Relaxed point defects in InGa4Sb5 (R3m)

Each is one defect in a periodic cell, named by the atoms that it adds and removes. Nearby atoms may have rearranged, and its site needn't be the most stable one. Unless it was free, the lattice is the bulk crystal's, which may come from another functional.

Li in place of one In atom (Ga28In6LiSb35, charge -1, atomic moments summing to 0.6 μB), relaxed in r2SCAN+rVV10:
70
Lattice="-8.7462 -7.5744 0 2.1865 -11.3616 0 0 -2.5248 17.9114" pbc="T T T"
Li 2.17 -11.359 0.193
Sb -6.568 -18.926 2.765
Sb -4.402 -15.157 2.798
Sb -2.172 -11.361 2.786
Sb -6.57 -11.325 2.789
Sb -4.396 -7.564 2.782
Sb 0.012 -7.583 2.787
Sb -2.186 -3.751 2.793
Ga -4.369 -12.625 3.622
Ga -2.183 -8.839 3.63
Ga 0.006 -5.056 3.63
Ga -4.365 -5.049 3.636
Ga -6.558 -16.473 3.696
Ga 0.052 -12.599 3.692
Ga -6.6 -8.805 3.684
Sb -6.564 -16.387 6.339
Sb -4.38 -12.61 6.291
Sb -0.02 -12.618 6.337
Sb -6.551 -8.831 6.332
Sb -2.19 -8.823 6.293
Sb -4.378 -5.033 6.3
Sb -0.006 -5.039 6.295
Ga -4.362 -17.674 7.175
Ga -6.552 -13.876 7.176
Ga -2.195 -13.89 7.183
Ga -4.352 -10.104 7.174
Ga 0.003 -10.098 7.175
Ga -2.18 -6.314 7.161
Ga 0.006 -2.528 7.17
Sb -4.372 -17.67 9.829
Sb -6.562 -13.879 9.826
Sb -2.204 -13.883 9.834
Sb -4.37 -10.101 9.825
Sb -0.009 -10.092 9.827
Sb -2.191 -6.312 9.815
Sb -0.009 -2.528 9.822
Ga -6.554 -18.945 10.68
Ga -4.371 -15.161 10.703
Ga -6.549 -11.37 10.681
Ga -2.177 -11.371 10.702
Ga -4.362 -7.589 10.69
Ga 0.008 -7.579 10.686
Ga -2.19 -3.803 10.679
Sb -6.568 -18.951 13.325
Sb -6.568 -11.351 13.319
Sb -2.191 -11.363 13.349
Sb -4.377 -7.575 13.34
Sb 0.002 -7.571 13.336
Sb -2.195 -3.785 13.322
Sb -4.38 -15.146 13.351
Ga -6.554 -16.44 14.193
Ga -2.177 -16.425 14.202
Ga -4.38 -12.626 14.207
Ga -0.008 -12.637 14.23
Ga -6.546 -8.846 14.225
Ga -2.175 -8.843 14.196
Ga 0.007 -5.06 14.201
Sb -6.586 -16.411 16.83
Sb -2.214 -16.44 16.842
Sb 0.222 -12.805 16.829
Sb -4.351 -12.582 16.846
Sb -6.801 -8.994 16.826
Sb -2.149 -8.801 16.835
Sb 0.041 -4.788 16.806
In -4.409 -17.782 17.88
In -6.614 -13.826 17.868
In -2.117 -13.838 17.861
In -0.015 -10.242 17.863
In -4.448 -9.98 17.856
In -2.085 -6.215 17.873
